Relaxed structures: amorphous SiO2/HfO2 with an oxide layer of 75% Zr and 25% Cs

Each slab has the added oxide between SiO2 below and HfO2 above. Learned potentials melted, quenched and relaxed it. DFT then relaxed only its middle, for up to 12 steps.

A slab (Cs2Hf24O109Si24Zr6), relaxed in r2SCAN:
165
Lattice="10.5 0 0 0 10.5 0 0 0 30" pbc="T T F"
O 3.506 0.895 5.404
O 6.03 0.002 5.531
O 8.492 1.073 5.632
O 0.724 1.404 5.555
O 3.828 8.836 5.843
Si 4.524 10.298 6.067
Si 2.151 1.126 6.287
Si 9.848 1.529 6.412
O 1.508 7.546 6.405
Si 7.138 0.727 6.477
O 4.62 3.964 6.516
O 7.426 4.479 6.461
O 1.972 4.996 6.613
O 9.909 5.659 6.695
O 9.697 3.078 6.818
Si 2.565 8.672 6.888
O 6.497 2.115 7.048
O 1.912 10.171 7.009
Si 6.124 3.7 7.119
Si 0.924 6.165 7.079
O 2.488 2.455 7.183
Si 3.104 3.962 7.184
Si 8.919 4.444 7.166
O 4.598 0.019 7.705
O 9.974 0.565 7.725
O 7.571 10.186 7.661
O 3.237 8.404 8.362
Si 8.942 10.105 8.543
O 3.309 4.565 8.649
O 0.801 6.593 8.648
O 6.092 4.233 8.663
O 8.658 4.427 8.785
O 9.435 8.549 8.777
Si 4.135 9.627 8.99
Si 4.718 4.685 9.539
O 7.199 6.665 9.456
O 5.442 8.777 9.493
Si 10.38 7.523 9.64
O 8.515 0.219 9.941
Si 8.242 5.519 9.947
O 4.778 6.221 10.011
Si 5.915 7.386 10.17
O 3.502 10.454 10.192
O 9.548 6.368 10.384
Cs 1.117 3.19 10.457
O 4.441 3.741 10.806
O 0.677 8.389 10.756
O 7.758 4.647 11.205
O 8.81 2.288 11.431
Si 8.776 0.685 11.455
O 10.319 0.235 11.74
O 6.239 7.758 11.684
Si 3.492 0.128 11.831
O 5.877 1.889 11.942
O 3.26 1.729 12.015
Si 4.534 2.774 12.104
Si 0.665 9.391 12.06
Si 8.48 3.637 12.274
O 7.634 0.066 12.414
O 2.217 9.779 12.359
O 4.855 10.167 12.575
O 9.936 4.195 12.692
O 8.446 7.122 12.899
Si 6.185 0.619 12.968
Si 6.822 7.227 13.111
O 6.107 5.83 13.394
O 10.482 8.779 13.371
O 4.48 3.505 13.521
O 7.63 3.353 13.572
O 0.401 6.352 13.714
Si 9.702 7.44 13.879
O 1.658 4.074 14
Si 0.21 4.756 14.026
O 6.51 8.263 14.307
O 6.218 1.049 14.486
Zr 6.177 4.227 14.613
Cs 3.276 7.523 14.716
Zr 2.984 3.414 15.348
O 3.149 1.451 15.411
O 9.875 4.661 15.391
O 9.138 7.472 15.385
O 4.393 4.941 15.753
O 7.165 5.482 15.97
Zr 7.226 8.415 16.191
O 8.008 10.198 16.168
O 6.049 3.132 16.391
Zr 6.684 1.119 16.554
O 1.919 3.731 16.912
Zr 8.973 5.725 16.873
O 5.337 10.114 16.873
Zr 3.347 0.232 16.975
O 2.176 9.205 17.04
O 5.688 7.299 17.261
Hf 5.517 5.184 17.422
O 8.297 7.45 17.663
O 7.603 1.733 18.321
O 3.37 1.752 18.353
O 10.006 4.856 18.441
O 7.318 4.752 18.522
O 3.947 4.674 18.636
O 0.251 7.37 18.711
Hf 2.104 3.233 18.83
O 7.188 9.493 18.832
O 0.215 2.338 18.867
O 3.558 7.369 18.853
Hf 5.277 8.574 18.921
O 0.14 9.942 18.88
O 3.698 9.864 18.947
Hf 8.88 3.137 19.124
Hf 1.89 8.566 19.091
Hf 9.097 8.606 19.165
O 5.687 6.989 20.073
Hf 0.154 5.945 20.221
Hf 7.15 0.571 20.275
O 5.534 1.709 20.289
Hf 3.682 5.888 20.27
Hf 0.274 0.791 20.366
Hf 3.798 0.795 20.376
O 1.888 4.558 20.427
Hf 7.139 5.663 20.408
O 8.821 6.994 20.386
O 2.057 1.866 20.529
O 8.87 1.763 20.583
O 1.857 7.03 20.596
O 8.911 4.429 20.763
O 5.444 9.691 20.776
O 1.887 9.797 20.774
O 8.918 9.758 20.823
O 5.435 4.631 20.862
O 0.183 0.408 22.435
O 3.678 0.406 22.439
O 7.181 0.407 22.44
O 0.184 5.657 22.431
O 3.669 5.658 22.431
O 7.174 5.656 22.427
O 0.183 3.131 22.633
O 3.681 3.13 22.631
O 7.185 3.131 22.629
O 0.177 8.382 22.626
O 3.677 8.381 22.632
O 7.178 8.381 22.623
Hf 1.931 4.248 22.919
Hf 5.431 4.247 22.913
Hf 8.934 4.245 22.916
Hf 1.927 9.498 22.919
Hf 5.428 9.498 22.923
Hf 8.929 9.498 22.919
Hf 0.183 1.659 24.023
Hf 3.682 1.661 24.022
Hf 7.184 1.664 24.022
Hf 0.177 6.912 24.016
Hf 3.675 6.909 24.016
Hf 7.176 6.911 24.012
O 1.93 0.367 24.394
O 5.431 0.368 24.396
O 8.936 0.368 24.392
O 1.934 2.81 24.449
O 5.435 2.81 24.442
O 8.932 2.811 24.449
O 1.928 5.619 24.393
O 5.424 5.618 24.382
O 8.928 5.62 24.383
O 1.923 8.061 24.446
O 5.429 8.058 24.444
O 8.925 8.06 24.443

A slab (Cs2Hf24O109Si24Zr6), relaxed in r2SCAN:
165
Lattice="10.5 0 0 0 10.5 0 0 0 29" pbc="T T F"
O 4.682 3.587 5.1
O 3.889 1.062 5.184
O 7.399 4.626 5.212
O 5.248 6.187 5.177
O 4.439 8.883 5.274
O 2.062 2.992 5.536
O 0.279 1.008 5.616
Si 5.783 4.693 5.595
Si 3.622 2.554 5.823
O 9.86 3.636 5.788
O 9.553 6.292 5.946
O 8.658 9.953 5.872
Si 5.192 7.603 5.972
Si 4.602 10.347 5.981
O 6.201 0.14 6.149
Si 0.587 2.57 6.108
Si 8.778 4.847 6.112
O 6.732 8.081 6.249
O 0.325 8.695 6.383
Si 10.162 10.208 6.414
Si 7.301 9.563 6.651
Si 10.303 7.266 7.037
O 5.727 4.439 7.187
O 4.367 7.405 7.342
O 3.867 2.398 7.442
O 4.069 10.345 7.526
O 0.714 2.523 7.724
O 8.222 4.952 7.659
O 1.017 6.368 7.653
O 10.142 0.188 7.968
Si 6.739 4.906 8.345
O 9.318 7.638 8.281
O 7.586 9.566 8.254
Si 4.22 1.172 8.468
Si 10.347 1.604 8.735
O 8.916 2.38 8.663
Si 4.479 6.776 8.815
O 5.762 1.373 8.91
O 5.918 6.078 9.029
O 3.167 5.885 9.105
Si 1.57 6.244 9.225
Si 8.454 8.615 9.235
O 7.012 3.93 9.62
O 3.285 1.164 9.791
O 0.706 5.042 9.896
O 4.672 7.959 9.935
Si 8.231 2.932 9.992
O 7.353 7.926 10.214
O 9.458 9.39 10.167
O 0.161 1.242 10.278
O 1.485 7.494 10.266
Si 6.142 1.165 10.469
O 7.614 1.677 10.795
Si 5.948 8.484 10.806
O 5.911 10.116 10.797
O 9.311 3.557 10.991
Si 10.36 4.756 11.245
Si 10.179 10.418 11.176
Si 3.569 1.704 11.324
O 5.158 2.097 11.345
O 2.795 3.067 11.628
O 1.066 9.726 11.596
O 9.364 5.932 11.727
Si 1.574 8.2 11.774
O 9.147 0.156 12.372
O 3.404 0.57 12.445
Cs 5.867 5.155 12.373
O 3.037 8.222 12.428
O 5.811 8.236 12.392
O 0.818 4.413 12.486
O 0.597 7.446 12.822
Si 2.178 3.689 13.019
Si 9.658 6.771 13.106
Zr 4.353 9.53 13.247
O 8.464 7.805 13.295
Zr 7.856 9.635 13.662
O 6.09 0.115 13.803
O 3.206 4.657 13.77
O 1.768 2.473 13.977
Cs 8.915 2.827 14.289
O 9.639 5.804 14.415
O 1.38 9.967 14.981
O 8.892 10.494 15.024
O 5.632 5.695 15.173
O 3.901 10.063 15.154
Zr 2.373 1.169 15.354
O 1.756 6.54 15.503
Zr 3.626 5.554 15.62
O 6.735 8.829 15.639
Hf 5.735 0.095 16.033
O 4.088 7.51 16.002
Hf 10.325 6.287 16.224
Hf 2.281 8.359 16.324
Hf 10.318 10.243 16.314
O 0.746 1.754 16.44
O 6.693 1.793 16.427
O 0.027 8.279 16.362
Zr 6.402 6.916 16.523
O 3.789 1.825 16.601
O 8.512 6.782 17.263
O 0.465 4.824 17.357
O 3.444 4.813 17.457
O 1.861 10.077 17.507
O 9.187 0.811 17.598
O 6.487 4.85 17.568
O 5.295 10.15 17.862
Zr 6.997 2.807 18.096
O 1.91 7.474 18.118
Hf 0.049 2.577 18.19
O 8.83 3.434 18.323
O 5.498 7.315 18.274
Hf 3.519 2.483 18.472
O 1.775 3.36 18.971
Hf 1.808 5.518 18.953
O 5.2 3.293 19.101
Hf 5.404 5.402 19.199
Hf 8.834 7.234 19.213
O 10.208 8.921 19.248
O 7.542 8.873 19.317
Hf 1.808 9.439 19.4
Hf 8.798 10.493 19.366
Hf 5.403 9.09 19.456
O 7.223 1.264 19.643
O 3.354 0.99 19.688
O 0.069 1.162 19.72
O 0.052 6.266 19.744
O 3.568 5.982 19.819
O 3.549 8.709 19.812
O 7.18 6.224 19.851
O 1.84 4.993 21.413
O 5.338 4.992 21.412
O 8.834 4.994 21.415
O 1.849 10.243 21.409
O 5.35 10.242 21.414
O 8.845 10.245 21.41
O 1.842 2.272 21.603
O 5.343 2.271 21.61
O 8.842 2.275 21.607
O 1.843 7.521 21.607
O 5.345 7.522 21.609
O 8.844 7.522 21.608
Hf 0.092 1.159 21.889
Hf 3.592 1.158 21.893
Hf 7.093 1.158 21.896
Hf 0.092 6.408 21.896
Hf 3.593 6.408 21.894
Hf 7.092 6.407 21.897
Hf 1.839 3.744 22.996
Hf 5.339 3.746 22.998
Hf 8.839 3.744 23
Hf 1.846 8.996 22.995
Hf 5.347 8.995 22.999
Hf 8.846 8.995 22.997
O 0.092 2.597 23.42
O 3.587 2.6 23.419
O 7.091 2.597 23.424
O 0.085 5.04 23.369
O 3.588 5.043 23.37
O 7.083 5.04 23.373
O 0.096 7.849 23.423
O 7.097 7.848 23.424
O 3.595 7.852 23.419
O 0.095 10.291 23.362
O 3.597 10.294 23.37
O 7.098 10.291 23.372

A slab (Cs2Hf24O109Si24Zr6), relaxed in r2SCAN:
165
Lattice="10.5 0 0 0 10.5 0 0 0 29" pbc="T T F"
O 6.951 3.549 5.015
O 6.337 0.711 5.085
O 8.089 6.135 5.341
O 4.456 2.57 5.386
O 9.718 8.455 5.398
Si 6.037 2.273 5.527
O 1.895 8.942 5.549
O 7.079 8.586 5.567
O 0.237 0.528 5.692
Si 8.378 7.651 5.933
O 2.039 2.406 6.022
Si 7.242 4.876 5.987
Si 0.393 9.435 5.991
Si 6.135 9.835 6.006
O 3.613 6.975 6.077
O 4.548 9.423 6.057
O 5.799 5.492 6.381
Si 3.227 8.515 6.404
O 9.952 2.892 6.513
Si 0.662 1.818 6.598
Si 3.451 2.865 6.641
O 3.433 4.455 6.923
Si 4.321 5.8 6.947
O 6.229 2.314 7.124
O 8.01 4.345 7.332
O 8.595 7.397 7.52
O 6.647 10.227 7.504
O 0.296 9.447 7.604
Si 8.977 3.139 7.796
O 2.76 8.645 7.978
Si 6.831 1.205 8.125
O 3.767 2.085 8.059
O 0.946 1.65 8.209
O 8.358 1.677 8.227
O 4.397 6.359 8.444
Si 1.286 8.733 8.666
O 0.512 7.299 8.842
Si 9.364 7.194 8.933
O 9.801 3.389 9.188
O 9.041 5.7 9.407
O 5.897 1.171 9.452
Si 4.412 1.888 9.523
Si 0.69 2.566 9.489
O 1.801 3.685 9.695
Si 4.516 6.575 10.037
O 1.482 9.587 10.047
O 4.862 3.326 10.143
O 8.782 8.142 10.135
O 3.318 1.05 10.34
O 4.826 8.103 10.476
O 5.767 5.679 10.585
O 0.686 1.534 10.726
O 7.587 3.824 10.709
O 3.153 6.043 10.723
Si 8.825 4.899 10.781
Si 1.912 0.428 10.934
Si 5.987 4.139 10.991
Zr 2.002 4.641 11.415
O 10.21 4.607 11.627
Si 8.306 7.754 11.659
O 8.237 6.093 11.805
Si 5.268 8.536 12.015
O 6.934 8.504 12.009
O 2.04 0.322 12.51
O 5.76 3.733 12.537
O 4.782 9.963 12.52
O 3.112 3.52 12.579
O 9.459 7.975 12.775
Cs 7.363 0.996 12.928
O 1.546 5.926 12.961
O 4.704 7.339 12.959
Zr 10.043 6.08 13.355
Si 4.441 3.575 13.516
Zr 3.074 6.887 13.966
O 2.381 8.657 13.954
Zr 3.307 10.421 14.082
O 4.654 2.161 14.316
O 4.373 4.968 14.38
O 8.899 5.085 14.639
O 0.348 6.419 15.249
Cs 10.214 9.652 15.221
O 4.828 9.57 15.254
O 2.449 0.339 15.878
O 3.553 7.184 15.933
Si 9.473 5.863 15.986
O 7.162 0.822 16.23
Zr 5.621 2.013 16.249
O 6.591 3.82 16.18
Zr 5.218 5.296 16.327
O 8.577 7.168 16.267
Si 4.681 8.392 16.303
O 5.927 7.379 16.506
O 3.956 3.725 16.648
O 9.474 5.002 17.375
O 4.297 1.39 17.671
O 3.971 8.933 17.713
Hf 2.555 0.347 17.912
O 9.109 2.139 17.935
O 9.03 9.32 17.89
O 1.585 2.191 18.012
O 1.511 5.644 18.03
O 6.744 5.597 18.044
O 4.059 5.783 18.039
Hf 7.681 7.647 17.964
O 1.391 9.031 17.999
O 6.514 9.305 18.09
Hf 7.83 0.469 18.236
O 6.541 2.246 18.243
Hf 2.677 3.946 18.192
Hf 7.882 3.821 18.275
Hf 2.601 7.362 18.401
O 9.286 7.217 19.271
Hf 10.402 9.171 19.448
Hf 0.007 2.11 19.472
Hf 10.492 5.581 19.465
Hf 5.07 1.923 19.596
O 4.082 3.724 19.581
Hf 5.366 5.649 19.604
Hf 5.158 9.141 19.588
O 3.892 0.229 19.74
O 9.293 3.95 19.727
O 1.257 0.366 19.819
O 9.277 0.422 19.78
O 6.545 7.398 19.921
O 3.973 7.454 19.861
O 6.523 0.396 20.003
O 1.331 3.889 19.955
O 6.624 4 20.018
O 1.265 7.362 19.977
O 0.16 2.137 21.635
O 5.408 2.138 21.642
O 0.16 5.638 21.636
O 5.409 5.637 21.642
O 0.16 9.137 21.637
O 5.41 9.137 21.642
O 2.687 2.132 21.837
O 7.935 2.133 21.837
O 2.687 5.633 21.835
O 7.936 5.634 21.837
O 2.688 9.133 21.834
O 7.938 9.132 21.837
Hf 1.575 0.383 22.121
Hf 6.824 0.382 22.126
Hf 1.575 3.883 22.12
Hf 6.823 3.883 22.126
Hf 1.574 7.383 22.119
Hf 6.823 7.383 22.126
Hf 4.16 2.131 23.227
Hf 9.412 2.132 23.221
Hf 4.159 5.632 23.226
Hf 9.411 5.632 23.222
Hf 4.159 9.131 23.225
Hf 9.412 9.131 23.224
O 0.207 0.386 23.593
O 3.015 0.382 23.648
O 5.455 0.384 23.598
O 8.267 0.382 23.649
O 0.207 3.884 23.592
O 3.014 3.883 23.648
O 5.455 3.884 23.6
O 8.267 3.883 23.648
O 0.207 7.385 23.594
O 3.014 7.382 23.647
O 5.455 7.385 23.6
O 8.266 7.382 23.65

A slab (Cs2Hf24O109Si24Zr6), relaxed in r2SCAN:
165
Lattice="10.5 0 0 0 10.5 0 0 0 30" pbc="T T F"
O 7.549 8.555 5.495
O 10.416 8.448 5.632
O 9.002 6.321 5.676
O 5.518 10.246 5.839
O 6.22 2.295 6.027
Si 8.935 7.883 6.036
O 3.552 1.296 6.137
O 8.865 1.651 6.22
O 2.268 9.375 6.248
O 2.024 6.709 6.289
O 0.997 1.225 6.365
O 0.493 4.634 6.435
Si 5.123 1.172 6.517
O 8.237 4.099 6.486
Si 1.264 8.144 6.535
Si 6.49 9.203 6.574
Si 7.66 2.62 6.739
Si 9.44 5.14 6.705
Si 2.34 0.419 6.771
Si 10.136 1.412 7.19
Si 1.809 5.321 7.155
O 5.609 8.139 7.429
O 3.163 4.462 7.457
O 8.773 8.165 7.645
O 7.305 10.165 7.622
O 9.89 0.076 8.068
O 0.75 8.021 8.085
O 5.156 1.197 8.155
O 10.246 2.674 8.218
O 9.471 5.821 8.182
O 7.465 2.416 8.343
Si 8.641 9.618 8.347
O 2.434 0.303 8.381
O 1.423 5.681 8.708
Si 4.047 4.688 8.849
O 5.323 3.706 8.855
O 4.529 6.225 8.861
Si 0.167 6.698 8.881
Si 5.025 7.752 8.905
Si 6.013 2.256 9.052
O 3.753 8.69 9.322
Si 3.094 10.1 9.691
Si 10.005 2.776 9.863
O 8.403 9.468 9.921
O 6.251 7.847 9.969
O 3.239 4.279 10.208
O 10.32 7.296 10.315
O 0.549 1.688 10.383
O 10.382 4.282 10.405
O 4.272 0.314 10.489
O 6.228 1.759 10.546
O 8.665 2.431 10.728
Si 7.298 8.721 10.839
O 1.941 10.105 10.834
Si 5.516 0.609 11.444
Si 1.486 1.03 11.482
O 2.638 2.134 11.738
Si 2.977 3.728 11.713
O 6.457 9.801 11.655
Si 9.802 7.493 11.823
O 8.191 7.784 11.836
Si 0.065 4.6 11.998
Si 8.325 2.681 12.327
O 1.647 4.503 12.326
O 10.053 6.055 12.506
O 6.943 3.441 12.647
O 4.174 4.002 12.73
O 0.102 8.595 12.669
O 9.629 3.589 12.817
O 0.737 0.678 12.868
O 5.173 1.106 12.899
O 8.418 1.393 13.329
Si 0.715 9.757 13.64
Zr 5.37 2.796 13.925
O 2.224 9.397 14.118
Cs 7.393 5.891 14.457
Cs 2.986 6.327 14.502
O 10.267 9.869 14.971
O 3.945 1.297 15.184
Zr 8.493 1.754 15.301
O 6.94 2.84 15.269
O 4.412 3.868 15.478
O 10.454 6.505 15.606
O 9.85 3.138 15.716
Zr 3.26 9.924 15.773
O 4.989 8.951 15.952
O 8.197 8.142 16.258
Zr 10.166 8.352 16.316
Zr 3.22 2.723 16.434
Zr 10.336 4.814 16.644
O 7.54 0.469 16.652
O 1.921 8.373 16.722
O 1.873 4.267 16.869
Hf 6.715 9.211 16.996
O 2.299 0.721 17.071
O 8.646 5.191 17.581
O 10.448 8.94 18.311
O 5.471 10.246 18.353
O 8.579 2.504 18.475
O 3.37 2.728 18.492
O 5.98 5.745 18.457
O 0.588 5.969 18.488
O 6.036 2.651 18.576
Hf 1.792 7.872 18.676
O 0.852 2.68 18.791
Hf 7.317 4.274 18.759
O 7.838 9.475 18.786
Hf 7.286 0.958 18.864
Hf 2.082 4.464 19.023
O 3.143 6.388 18.969
Hf 2.096 0.997 19.065
O 2.874 9.429 19.263
Hf 4.872 6.03 20.032
Hf 9.851 2.515 20.111
Hf 4.747 2.693 20.142
Hf 9.458 9.319 20.093
Hf 4.702 9.78 20.125
O 8.749 4.372 20.235
Hf 9.863 6.071 20.202
O 8.72 0.793 20.326
O 3.541 1.052 20.418
O 3.578 4.354 20.374
O 8.621 7.558 20.37
O 0.709 0.752 20.504
O 0.748 7.805 20.53
O 5.453 7.921 20.475
O 6.054 0.889 20.599
O 6.105 4.329 20.611
O 0.81 4.432 20.623
O 10.098 2.604 22.244
O 10.099 6.097 22.244
O 10.102 9.596 22.244
O 4.846 2.601 22.254
O 4.848 6.098 22.253
O 4.851 9.598 22.252
O 2.126 2.592 22.446
O 7.373 2.597 22.449
O 2.126 6.092 22.448
O 7.375 6.095 22.45
O 2.129 9.593 22.443
O 7.376 9.595 22.445
Hf 1.016 0.842 22.728
Hf 6.263 0.845 22.738
Hf 1.013 4.343 22.731
Hf 6.261 4.346 22.739
Hf 1.016 7.842 22.729
Hf 6.264 7.846 22.737
Hf 3.597 2.591 23.838
Hf 8.851 2.596 23.831
Hf 3.598 6.092 23.838
Hf 8.852 6.094 23.833
Hf 3.598 9.592 23.835
Hf 8.852 9.594 23.829
O 4.894 0.845 24.209
O 10.146 0.848 24.198
O 4.892 4.346 24.212
O 10.145 4.348 24.205
O 4.894 7.844 24.209
O 10.146 7.844 24.2
O 2.452 0.84 24.259
O 7.707 0.845 24.259
O 2.451 4.34 24.261
O 7.704 4.345 24.262
O 2.452 7.844 24.259
O 7.706 7.847 24.26

A slab (Cs2Hf24O109Si24Zr6), relaxed in r2SCAN:
165
Lattice="10.5 0 0 0 10.5 0 0 0 30" pbc="T T F"
O 5.884 4.93 5.494
O 6.747 2.186 5.58
O 7.482 9.965 5.646
O 4.007 6.961 5.779
O 6.456 7.503 5.792
O 4.28 2.982 5.943
O 2.08 8.963 5.987
O 2.395 1.121 6.062
Si 5.82 3.424 6.15
O 1.711 3.65 6.146
O 1.597 6.34 6.116
Si 5.43 6.338 6.222
Si 7.099 0.85 6.447
Si 2.645 7.499 6.468
O 8.898 7.745 6.505
Si 7.484 8.54 6.458
Si 2.865 2.581 6.583
O 9.919 5.189 6.566
Si 1.023 4.974 6.757
Si 1.762 10.338 6.817
O 0.201 0.15 7.146
O 5.765 0.5 7.346
Si 9.241 6.435 7.395
O 8.332 1.097 7.467
O 6.34 3.605 7.691
O 5.428 6.012 7.837
O 7.07 8.876 8.006
O 7.943 5.783 8.086
O 2.886 7.628 8.073
O 3.097 2.569 8.182
Si 9.657 0.679 8.277
O 2.472 10.2 8.261
O 1.308 4.886 8.359
Si 6.574 5.019 8.474
O 10.321 6.966 8.516
Si 6.027 9.979 8.597
Si 3.154 8.936 8.995
O 10.076 2.051 9.071
O 4.735 9.194 9.125
Si 0.458 5.764 9.413
O 9.642 10.01 9.433
O 6.694 0.274 9.8
Si 2.902 2.481 9.788
O 9.886 4.617 9.854
O 6.409 4.77 10.022
O 1.538 3.133 10.332
Si 10.435 3.131 10.268
O 2.948 0.988 10.396
O 2.551 8.918 10.5
O 4.086 3.26 10.566
O 1.163 6.45 10.67
Si 9.847 9.82 11.045
O 7.362 2.454 11.062
Si 7.097 0.862 11.221
Si 6.889 3.998 11.347
Si 2.372 10.312 11.344
O 0.748 0.017 11.553
O 9.958 8.272 11.597
O 8.493 0.064 11.66
O 9.97 3.079 11.846
O 8.073 4.885 11.931
Si 0.499 7.055 12.038
Si 4.166 3.603 12.159
O 5.895 0.632 12.277
O 5.707 3.993 12.431
O 3.21 4.824 12.535
Si 9.384 4.362 12.732
O 10.306 5.722 12.735
O 3.333 10.304 12.653
O 3.861 2.294 13.092
Si 4.531 0.783 13.223
O 1.599 7.373 13.155
Zr 2.192 5.549 14.03
O 8.871 3.916 14.175
Cs 8.426 0.928 14.419
O 1.136 4.029 14.424
O 5 0.521 14.706
Cs 7.05 7.911 14.963
O 1.072 1.293 15.409
O 3.386 4.835 15.5
O 6.254 5.345 15.595
Hf 2.179 2.862 15.709
Zr 7.956 4.271 15.961
O 6.253 2.817 16.132
Zr 5.442 0.894 16.747
Hf 5.007 4.356 16.702
O 8.625 5.913 16.755
O 9.591 10.027 16.793
O 8.858 2.664 16.941
O 6.904 10.096 16.895
Zr 10.411 1.308 17.062
O 3.793 2.611 17.094
O 3.783 10.312 17.193
O 1.223 3.045 17.343
Hf 8.356 9.605 18.311
O 6.85 4.44 18.442
O 4.465 5.374 18.355
O 9.546 7.95 18.506
O 6.392 1.531 18.605
O 1.269 0.872 18.651
O 1.697 7.992 18.706
O 7.018 7.953 18.677
O 9.428 4.451 18.846
Zr 8.4 6.288 18.764
Hf 2.788 9.774 18.78
O 9.102 1.012 18.851
Hf 2.651 2.665 19.002
Hf 8.172 2.838 19.049
O 1.971 4.638 19.138
Zr 3.005 6.476 19.344
O 4.15 8.395 19.323
O 3.69 0.819 19.713
O 4.353 3.152 20.047
Hf 5.615 4.706 20.167
Hf 0.246 8.06 20.239
Hf 5.496 1.302 20.339
Hf 0.286 4.527 20.333
Hf 5.821 8 20.291
Hf 0.062 0.897 20.409
O 9.696 6.31 20.437
O 9.474 9.662 20.387
O 9.589 2.739 20.579
O 1.583 2.665 20.731
O 4.457 6.302 20.723
O 7.007 6.25 20.655
O 1.573 9.795 20.736
O 6.464 9.916 20.657
O 6.862 2.926 20.754
O 1.644 6.421 20.85
O 0.458 1.087 22.43
O 5.709 1.084 22.432
O 0.454 4.574 22.44
O 5.705 4.574 22.434
O 0.456 8.073 22.429
O 5.707 8.074 22.427
O 2.983 1.077 22.62
O 8.233 1.08 22.628
O 2.979 4.573 22.634
O 8.23 4.577 22.637
O 2.979 8.071 22.618
O 8.23 8.078 22.625
Hf 1.863 2.824 22.92
Hf 7.114 2.828 22.922
Hf 1.862 6.321 22.919
Hf 7.115 6.326 22.916
Hf 1.867 9.825 22.907
Hf 7.117 9.829 22.915
Hf 4.449 1.074 24.011
Hf 9.702 1.078 24.014
Hf 4.45 4.572 24.017
Hf 9.698 4.576 24.023
Hf 4.447 8.071 24.006
Hf 9.699 8.077 24.012
O 0.49 2.824 24.393
O 3.299 2.82 24.446
O 5.739 2.826 24.391
O 0.489 6.329 24.39
O 3.3 6.327 24.442
O 5.738 6.325 24.383
O 8.549 6.332 24.445
O 0.49 9.829 24.374
O 3.3 9.822 24.432
O 5.738 9.825 24.378
O 8.551 9.827 24.443
O 8.551 2.826 24.45
